Relaxed structures: Pm-3m Ba3SnO(100) on Im-3m V(100)

4 cells of Ba3SnO(100) on 13 of V(100), with [001] along [02-3]; the film is strained by −1.2% and −1.2% in the plane and +1.1% along its normal. The learned potential PET-MAD placed the film on the substrate, for up to three pairs of terminations. DFT then relaxed up to 6 Å on each side of the interface, with the rest of the substrate held and the rest of the film rigid, and the same atoms of each slab alone.

The interface (36 Ba, 12 O, 12 Sn and 104 V atoms), relaxed in r2SCAN+rVV10:
164
Lattice="-8.9367 -5.9578 0 5.9578 -8.9367 0 0 0 40.32" pbc="T T F"
V -1.492 -13.412 7.019
V -4.471 -10.433 7.019
V -1.492 -10.433 7.019
V 1.487 -10.433 7.019
V -7.45 -7.455 7.019
V -4.471 -7.455 7.019
V -1.492 -7.455 7.019
V 1.486 -7.455 7.019
V 4.465 -7.455 7.019
V -4.471 -4.476 7.019
V -1.492 -4.476 7.019
V 1.487 -4.476 7.019
V -1.492 -1.497 7.019
V -2.98 -11.921 8.355
V -0.001 -11.921 8.355
V -5.959 -8.942 8.355
V -2.98 -8.942 8.355
V -0.001 -8.942 8.355
V 2.978 -8.942 8.355
V -5.959 -5.963 8.355
V -2.98 -5.963 8.355
V -0.001 -5.963 8.355
V 2.978 -5.963 8.355
V -2.98 -2.984 8.355
V -0.001 -2.984 8.355
V -0.001 -0.005 8.355
V -1.49 -13.408 9.853
V -4.469 -10.429 9.853
V -1.49 -10.429 9.853
V 1.489 -10.429 9.853
V -7.448 -7.45 9.853
V -4.469 -7.45 9.853
V -1.49 -7.45 9.853
V 1.489 -7.45 9.853
V 4.468 -7.45 9.853
V -4.469 -4.471 9.853
V -1.49 -4.471 9.853
V 1.489 -4.471 9.853
V -1.49 -1.492 9.853
V -2.979 -11.917 11.379
V 0 -11.917 11.379
V -5.958 -8.938 11.379
V -2.979 -8.938 11.379
V 0 -8.938 11.379
V 2.979 -8.938 11.379
V -5.958 -5.959 11.379
V -2.979 -5.959 11.379
V 0 -5.959 11.379
V 2.979 -5.959 11.379
V -2.979 -2.981 11.379
V 0 -2.981 11.379
V 0 -0.002 11.379
V -1.469 -13.429 12.815
V -4.476 -10.397 12.775
V -1.469 -10.391 12.816
V 4.443 -7.451 12.774
V -4.436 -4.489 12.836
V -1.496 -1.516 12.829
V 1.478 -10.433 12.858
V -7.444 -7.457 12.867
V -4.45 -7.443 12.875
V -1.48 -7.405 12.894
V 1.46 -7.423 12.875
V -1.503 -4.47 12.898
V 1.458 -4.457 12.867
V -2.969 -11.892 14.234
V 0.013 -11.884 14.312
V -8.863 -5.962 14.264
V 2.912 -5.985 14.267
V 2.929 -8.963 14.357
V -5.991 -8.913 14.355
V -2.974 -8.861 14.357
V -0.031 -8.898 14.411
V -5.926 -5.988 14.395
V -2.937 -5.957 14.448
V -2.963 -2.987 14.374
V -0.014 -2.992 14.389
V -0.047 -5.931 14.466
V -4.586 -10.468 15.643
V 4.493 -7.508 15.64
V -1.46 -13.291 15.753
V -1.591 -10.365 15.782
V 1.427 -4.529 15.849
V -4.428 -4.384 15.764
V -1.401 -1.504 15.77
V 1.518 -10.353 15.889
V 1.482 -7.534 15.948
V -7.355 -7.434 15.924
V -4.552 -7.422 15.986
V -1.573 -7.413 15.979
V -1.472 -4.448 16.005
V -3.284 -11.925 16.874
V 0.102 -11.678 17.214
V -3.301 -9.034 17.203
V -0.383 -8.997 17.223
V -8.712 -5.82 17.248
V -6.087 -9.557 17.311
V 3.616 -9.026 17.273
V 0.274 -6.273 17.343
V 3.029 -6.199 17.321
V -5.909 -5.321 17.284
V -3.14 -2.937 17.258
V 0.159 -2.551 17.255
V -3.251 -5.862 17.353
Sn -1.872 -7.761 19.324
Ba -2.605 -11.863 19.529
Ba 1.679 -8.95 19.521
Ba -5.852 -7.409 19.474
Ba -1.072 -4.286 19.613
Sn -4.771 -3.844 19.596
Sn -0.601 -0.755 19.696
Sn 2.414 -5.143 19.768
Ba -3.393 -6.006 22.22
O -2.687 -11.835 22.287
Ba -0.549 -10.255 22.32
Ba -4.323 -9.678 22.265
Ba 4.033 -7.486 22.252
Ba 0.337 -6.583 22.317
Ba -7.075 -5.099 22.286
Ba -2.834 -2.253 22.326
O 1.724 -8.883 22.355
O -5.698 -7.397 22.35
O -1.243 -4.407 22.407
Ba 0.938 -2.817 22.38
Ba -2.722 -11.851 25.039
Ba 1.746 -8.872 25.039
Sn -1.974 -8.127 25.04
Ba -5.701 -7.383 25.039
Sn 2.494 -5.148 25.04
Ba -1.233 -4.404 25.039
Sn -4.953 -3.659 25.04
Sn -0.485 -0.68 25.04
O -2.722 -11.851 27.787
Ba -0.486 -10.364 27.786
Ba -4.211 -9.617 27.786
O 1.746 -8.873 27.787
O -5.701 -7.383 27.787
Ba 3.982 -7.385 27.786
Ba 0.257 -6.638 27.786
Ba -3.465 -5.896 27.786
Ba -7.19 -5.149 27.786
O -1.232 -4.404 27.787
Ba 1.003 -2.917 27.786
Ba -2.722 -2.17 27.786
Ba -2.728 -11.856 30.532
Ba 1.741 -8.877 30.532
Ba -5.707 -7.388 30.532
Ba -1.238 -4.409 30.532
Sn -1.975 -8.13 30.711
Sn 2.493 -5.151 30.711
Sn -4.954 -3.661 30.711
Sn -0.486 -0.682 30.711
O -2.721 -11.857 33.1
O 1.747 -8.879 33.1
O -5.7 -7.389 33.1
O -1.232 -4.41 33.1
Ba -0.491 -10.373 33.295
Ba -4.213 -9.622 33.29
Ba 3.978 -7.394 33.295
Ba 0.255 -6.643 33.29
Ba -3.47 -5.905 33.295
Ba -7.192 -5.154 33.29
Ba 0.999 -2.926 33.295
Ba -2.724 -2.175 33.29

The strained slab of Pm-3m Ba3SnO(100) alone (36 Ba, 12 O and 12 Sn atoms), relaxed in r2SCAN+rVV10:
60
Lattice="-8.9367 -5.9578 0 5.9578 -8.9367 0 0 0 28" pbc="T T F"
Ba -2.778 -11.806 7.083
Ba 1.691 -8.827 7.083
Ba -5.756 -7.338 7.081
Ba -1.288 -4.359 7.083
Sn -2.033 -8.082 7.597
Sn 2.437 -5.102 7.597
Sn -5.011 -3.614 7.597
Sn -0.542 -0.635 7.597
O -2.777 -11.806 9.901
O 1.691 -8.827 9.899
O -5.756 -7.338 9.904
O -1.288 -4.359 9.9
Ba -0.543 -10.317 9.957
Ba -4.266 -9.571 9.958
Ba 3.926 -7.337 9.957
Ba 0.202 -6.592 9.957
Ba -3.522 -5.848 9.958
Ba -7.245 -5.103 9.958
Ba 0.947 -2.869 9.958
Ba -2.776 -2.124 9.957
Ba -2.779 -11.805 12.72
Ba 1.689 -8.826 12.72
Sn -2.031 -8.081 12.721
Ba -5.758 -7.337 12.72
Sn 2.437 -5.102 12.721
Ba -1.29 -4.358 12.72
Sn -5.01 -3.613 12.721
Sn -0.542 -0.634 12.721
O -2.779 -11.805 15.468
Ba -0.543 -10.318 15.467
Ba -4.268 -9.571 15.467
O 1.69 -8.826 15.468
O -5.758 -7.337 15.468
Ba 3.925 -7.339 15.467
Ba 0.2 -6.592 15.467
Ba -3.522 -5.85 15.467
Ba -7.247 -5.102 15.467
O -1.289 -4.358 15.468
Ba 0.946 -2.871 15.467
Ba -2.779 -2.124 15.467
Ba -2.785 -11.81 18.213
Ba 1.684 -8.831 18.213
Ba -5.764 -7.342 18.213
Ba -1.295 -4.363 18.213
Sn -2.032 -8.084 18.392
Sn 2.436 -5.105 18.392
Sn -5.011 -3.615 18.392
Sn -0.543 -0.636 18.392
O -2.778 -11.811 20.781
O 1.69 -8.832 20.781
O -5.757 -7.343 20.781
O -1.289 -4.364 20.781
Ba -0.548 -10.327 20.976
Ba -4.27 -9.576 20.971
Ba 3.921 -7.348 20.976
Ba 0.198 -6.597 20.971
Ba -3.527 -5.859 20.976
Ba -7.249 -5.108 20.971
Ba 0.942 -2.88 20.976
Ba -2.781 -2.129 20.971

The interface (36 Ba, 12 O, 12 Sn and 104 V atoms), relaxed in r2SCAN+rVV10:
164
Lattice="-8.9367 -5.9578 0 5.9578 -8.9367 0 0 0 40.32" pbc="T T F"
V -1.492 -13.412 6.864
V -4.471 -10.433 6.864
V -1.492 -10.433 6.864
V 1.487 -10.433 6.864
V -7.45 -7.455 6.864
V -4.471 -7.455 6.864
V -1.492 -7.455 6.864
V 1.486 -7.455 6.864
V 4.465 -7.455 6.864
V -4.471 -4.476 6.864
V -1.492 -4.476 6.864
V 1.487 -4.476 6.864
V -1.492 -1.497 6.864
V -2.98 -11.921 8.2
V -0.001 -11.921 8.2
V -5.959 -8.942 8.2
V -2.98 -8.942 8.2
V -0.001 -8.942 8.2
V 2.978 -8.942 8.2
V -5.959 -5.963 8.2
V -2.98 -5.963 8.2
V -0.001 -5.963 8.2
V 2.978 -5.963 8.2
V -2.98 -2.984 8.2
V -0.001 -2.984 8.2
V -0.001 -0.005 8.2
V -1.49 -13.408 9.698
V -4.469 -10.429 9.698
V -1.49 -10.429 9.698
V 1.489 -10.429 9.698
V -7.448 -7.45 9.698
V -4.469 -7.45 9.698
V -1.49 -7.45 9.698
V 1.489 -7.45 9.698
V 4.468 -7.45 9.698
V -4.469 -4.471 9.698
V -1.49 -4.471 9.698
V 1.489 -4.471 9.698
V -1.49 -1.492 9.698
V -2.979 -11.917 11.224
V 0 -11.917 11.224
V -5.958 -8.938 11.224
V -2.979 -8.938 11.224
V 0 -8.938 11.224
V 2.979 -8.938 11.224
V -5.958 -5.959 11.224
V -2.979 -5.959 11.224
V 0 -5.959 11.224
V 2.979 -5.959 11.224
V -2.979 -2.981 11.224
V 0 -2.981 11.224
V 0 -0.002 11.224
V -1.49 -13.405 12.53
V -1.471 -10.375 12.647
V -7.467 -7.498 12.648
V 4.417 -7.428 12.648
V -4.418 -4.487 12.648
V -4.506 -10.409 12.678
V 1.506 -10.389 12.678
V -4.434 -7.463 12.679
V -1.506 -1.525 12.679
V -1.461 -7.426 12.765
V 1.469 -7.417 12.766
V -1.47 -4.497 12.765
V 1.459 -4.488 12.765
V -3.048 -11.827 14.065
V 0.084 -11.845 14.065
V -5.893 -6.04 14.066
V -0.087 -0.064 14.065
V -5.974 -8.977 14.214
V -2.967 -8.89 14.213
V 2.934 -8.919 14.214
V -2.937 -2.99 14.214
V 0.025 -8.886 14.277
V -2.933 -5.98 14.277
V 2.93 -5.928 14.277
V -0.027 -3.023 14.278
V -0.001 -5.954 14.414
V -1.492 -13.399 15.254
V -1.516 -10.401 15.612
V -7.426 -7.46 15.613
V 4.447 -7.465 15.613
V -4.452 -4.44 15.613
V -4.489 -10.446 15.705
V 1.462 -10.403 15.705
V -4.453 -7.416 15.704
V -1.466 -1.503 15.706
V 1.435 -7.453 15.932
V -1.503 -7.39 15.929
V -1.44 -4.451 15.93
V 1.5 -4.514 15.932
V -2.846 -12.155 16.782
V -0.253 -12.044 16.781
V -8.693 -5.811 16.783
V -6.098 -5.702 16.782
V 2.948 -9.081 16.939
V -5.811 -8.959 16.939
V -3.133 -8.898 16.939
V -2.955 -2.821 16.94
V -0.003 -5.952 17.153
V -0.258 -9.161 17.333
V 3.208 -6.203 17.334
V -3.214 -5.697 17.333
V 0.25 -2.739 17.334
O -0.448 -9.501 19.208
O 3.546 -6.391 19.209
O -3.556 -5.507 19.207
O 0.437 -2.398 19.208
Ba 0.827 -11.875 19.448
Ba -3.017 -11.073 19.45
Ba 5.119 -8.961 19.449
Ba -5.93 -6.784 19.447
Ba 1.622 -8.081 19.848
Ba -2.135 -7.575 19.851
Ba 2.124 -4.323 19.851
Ba -1.633 -3.818 19.85
Sn -1.496 -13.397 22.279
Sn 2.973 -10.418 22.394
Ba -0.702 -9.773 22.42
Sn -4.474 -8.929 22.393
Ba 3.817 -6.645 22.42
Sn -0.006 -5.95 22.419
Ba -3.831 -5.254 22.421
Ba 0.689 -2.125 22.421
Ba 0.739 -11.907 25.093
Ba -2.984 -11.165 25.093
O -0.751 -9.673 25.094
Ba 5.207 -8.928 25.093
Ba 1.485 -8.186 25.093
Ba -2.24 -7.439 25.093
Ba -5.963 -6.697 25.093
O 3.717 -6.694 25.094
O -3.73 -5.205 25.094
Ba 2.228 -4.46 25.093
Ba -1.494 -3.718 25.093
O 0.739 -2.226 25.094
Sn -1.492 -13.396 27.842
Sn 2.976 -10.417 27.842
Ba -0.752 -9.673 27.841
Sn -4.471 -8.928 27.842
Ba 3.717 -6.694 27.841
Sn -0.003 -5.949 27.842
Ba -3.73 -5.205 27.841
Ba 0.738 -2.226 27.841
Ba 0.744 -11.903 30.575
Ba -2.982 -11.164 30.572
Ba 5.212 -8.925 30.575
Ba 1.487 -8.185 30.572
Ba -2.235 -7.435 30.575
Ba -5.961 -6.696 30.572
Ba 2.233 -4.456 30.575
Ba -1.492 -3.717 30.572
O -0.751 -9.671 30.724
O 3.717 -6.692 30.724
O -3.73 -5.202 30.724
O 0.739 -2.224 30.724
Sn -1.493 -13.396 33.044
Sn 2.976 -10.417 33.044
Sn -4.471 -8.928 33.044
Sn -0.003 -5.949 33.044
Ba -0.755 -9.675 33.512
Ba 3.714 -6.696 33.512
Ba -3.734 -5.207 33.512
Ba 0.735 -2.228 33.512

The strained slab of Pm-3m Ba3SnO(100) alone (36 Ba, 12 O and 12 Sn atoms), relaxed in r2SCAN+rVV10:
60
Lattice="-8.9367 -5.9578 0 5.9578 -8.9367 0 0 0 28" pbc="T T F"
Ba 0.737 -11.91 7.002
Ba -2.986 -11.167 6.999
Ba 5.205 -8.931 7.002
Ba 1.482 -8.188 6.999
Ba -2.242 -7.442 7.002
Ba -5.965 -6.699 6.999
Ba 2.227 -4.463 7.002
Ba -1.496 -3.72 6.999
O -0.753 -9.678 7.224
O 3.715 -6.699 7.224
O -3.732 -5.209 7.224
O 0.737 -2.231 7.224
Sn -1.496 -13.399 9.673
Sn 2.972 -10.421 9.673
Sn -4.475 -8.931 9.673
Sn -0.007 -5.952 9.673
Ba -0.753 -9.675 9.802
Ba 3.715 -6.696 9.802
Ba -3.732 -5.207 9.802
Ba 0.737 -2.228 9.802
Ba 0.738 -11.908 12.544
Ba -2.984 -11.165 12.544
O -0.751 -9.674 12.545
Ba 5.207 -8.929 12.544
Ba 1.484 -8.187 12.544
Ba -2.241 -7.439 12.544
Ba -5.963 -6.697 12.544
O 3.717 -6.695 12.545
O -3.73 -5.205 12.545
Ba 2.228 -4.46 12.544
Ba -1.495 -3.718 12.544
O 0.738 -2.226 12.545
Sn -1.493 -13.396 15.293
Sn 2.976 -10.418 15.293
Ba -0.752 -9.673 15.292
Sn -4.472 -8.928 15.293
Ba 3.717 -6.694 15.292
Sn -0.003 -5.949 15.293
Ba -3.731 -5.205 15.292
Ba 0.738 -2.226 15.292
Ba 0.744 -11.904 18.026
Ba -2.982 -11.165 18.023
Ba 5.212 -8.925 18.026
Ba 1.486 -8.186 18.023
Ba -2.235 -7.436 18.026
Ba -5.961 -6.696 18.023
Ba 2.233 -4.457 18.026
Ba -1.492 -3.717 18.023
O -0.751 -9.671 18.176
O 3.717 -6.692 18.176
O -3.73 -5.203 18.176
O 0.738 -2.224 18.176
Sn -1.493 -13.396 20.495
Sn 2.975 -10.418 20.495
Sn -4.472 -8.928 20.495
Sn -0.004 -5.949 20.495
Ba -0.755 -9.676 20.963
Ba 3.713 -6.697 20.963
Ba -3.734 -5.207 20.963
Ba 0.734 -2.228 20.963
